Relaxed point defects in CuPS2 (C2/c)

Each is one defect in a periodic cell, named by the atoms that it adds and removes. Nearby atoms may have rearranged, and its site needn't be the most stable one. Unless it was free, the lattice is the bulk crystal's, which may come from another functional.

P in place of one S atom (Cu40P41S79, charge -1), relaxed in r2SCAN+rVV10:
160
Lattice="-1.3975 13.829 5.6637 -10.426 -3.4573 11.2989 4.8361 -10.3718 11.3557" pbc="T T T"
S -2.407 -0.764 2.912
S 0.852 -2.479 2.958
P -3.847 -0.912 4.54
S -2.958 -2.477 5.537
S -2.951 4.437 5.538
S 0.317 -0.76 5.581
S -3.108 0.765 5.737
S 0.142 2.473 5.795
P 1.049 0.921 6.787
Cu 0.955 -2.594 6.875
Cu -4.445 -2.584 7.294
Cu -4.456 4.328 7.276
P -4.534 0.915 7.381
S -0.404 0.753 8.414
S -3.649 2.49 8.363
S -0.395 7.67 8.412
S -3.658 9.393 8.365
S -0.537 -2.486 8.626
S -3.798 -0.754 8.578
S -0.548 4.433 8.623
S -3.803 6.155 8.575
P 0.342 -0.91 9.619
P -7.28 2.546 9.599
P 0.345 5.995 9.618
Cu 0.258 -4.326 9.726
Cu -7.372 -0.865 9.706
Cu 0.251 2.582 9.705
Cu 0.252 9.504 9.7
Cu 2.486 -7.781 10.144
Cu -5.157 -4.327 10.113
Cu -5.143 2.584 10.123
Cu -5.152 9.506 10.112
P 2.399 -4.371 10.238
P -5.229 -0.905 10.225
Cu 2.48 -0.867 10.152
P -5.243 5.995 10.208
S 3.289 -5.938 11.233
S -4.34 -2.491 11.186
S -8.713 2.708 11.216
S -4.352 4.437 11.203
S -1.088 -0.764 11.25
S -1.095 6.148 11.251
S 3.125 -9.615 11.439
S -4.506 -6.156 11.413
S 3.133 -2.699 11.443
S -8.867 -0.977 11.44
S -4.509 0.761 11.407
S -4.506 7.673 11.41
S -1.248 -4.437 11.459
S -1.24 2.478 11.456
S -1.241 9.387 11.452
P -7.955 -2.542 12.423
P -7.974 4.378 12.419
P -0.356 -6.003 12.451
Cu -0.441 -2.594 12.548
Cu -8.072 0.879 12.532
P -0.352 0.912 12.454
Cu -8.074 7.772 12.523
P -0.353 7.823 12.451
Cu -0.444 4.315 12.556
Cu 1.786 -6.051 12.967
P -5.942 -5.993 13.044
Cu -5.828 -2.531 12.978
Cu 1.788 0.863 12.974
Cu -5.842 4.326 12.954
P -5.939 7.826 13.047
P 1.693 -9.46 13.067
P 1.697 -2.546 13.066
P -5.93 0.849 13.094
P 1.696 4.366 13.069
S -5.059 -4.428 14.025
S -9.397 -2.695 14.049
S -5.052 2.502 14.028
S -9.411 4.223 14.044
S -5.053 9.396 14.036
S 2.587 -7.894 14.057
S -1.797 -6.156 14.074
S 2.584 -0.982 14.064
S -1.804 0.762 14.064
S -1.79 7.678 14.083
S -5.206 -7.686 14.243
S -5.198 6.158 14.245
S -1.944 -9.395 14.282
S 2.43 -4.222 14.272
S -1.931 -2.489 14.284
P -5.084 -0.794 14.257
S -9.598 0.981 14.256
S 2.431 2.691 14.274
S -1.946 4.434 14.293
S -9.582 7.887 14.25
P -8.673 -4.366 15.247
P -8.678 2.528 15.241
P -1.057 -7.829 15.28
P -1.066 -0.91 15.277
Cu -8.778 6.05 15.35
P -1.052 6 15.282
P -8.697 9.45 15.259
Cu -1.148 -4.332 15.37
Cu -8.773 -0.853 15.352
Cu -1.149 2.58 15.373
Cu 1.083 -7.773 15.79
Cu -6.538 -4.302 15.78
P -6.603 -0.898 15.798
Cu 1.078 -0.864 15.796
Cu -6.542 2.578 15.767
P -6.639 -7.825 15.871
P 0.989 -4.374 15.898
P 0.991 2.539 15.896
P -6.639 6.001 15.874
S -5.753 -9.391 16.875
S -2.488 -7.685 16.912
S -5.766 -2.473 16.892
S -2.5 -0.76 16.908
S 1.885 0.976 16.89
S -10.126 2.7 16.872
S -5.752 4.435 16.863
S -2.489 6.153 16.909
S -10.131 9.605 16.867
S -5.903 -6.148 17.071
S -2.649 -4.442 17.109
S 1.721 -2.695 17.098
S -5.907 0.764 17.094
S -2.643 2.476 17.117
S -10.28 5.933 17.089
P -1.758 -6.002 18.112
P -1.754 0.907 18.109
P -9.386 4.364 18.076
Cu -1.837 -9.515 18.218
Cu -1.851 -2.593 18.19
Cu -9.48 0.866 18.164
Cu -1.843 4.318 18.202
Cu -9.477 7.783 18.172
Cu -7.245 -9.511 18.619
Cu -7.248 -2.597 18.616
Cu 0.386 0.866 18.625
Cu -7.248 4.318 18.598
P -7.333 -6 18.704
P 0.285 -2.547 18.728
P -7.333 0.913 18.682
S -3.192 -6.155 19.736
S -6.451 -4.445 19.712
S -3.195 0.757 19.736
S -6.46 2.481 19.711
S -6.597 -7.683 19.909
S -3.338 -2.481 19.946
S -6.6 -0.764 19.909
S -3.333 -9.395 19.959
P -2.454 -0.914 20.944
Cu -2.543 -4.329 21.036
Cu -2.546 2.586 21.026
Cu -7.948 2.592 21.448
P -8.035 -0.91 21.524
S -7.144 -2.473 22.53
S -3.885 -0.765 22.577
S -7.298 0.76 22.743
S -4.045 -4.432 22.776
S -4.033 2.474 22.782
P -3.145 0.91 23.785
S -4.581 0.765 25.409
S -7.84 2.473 25.366
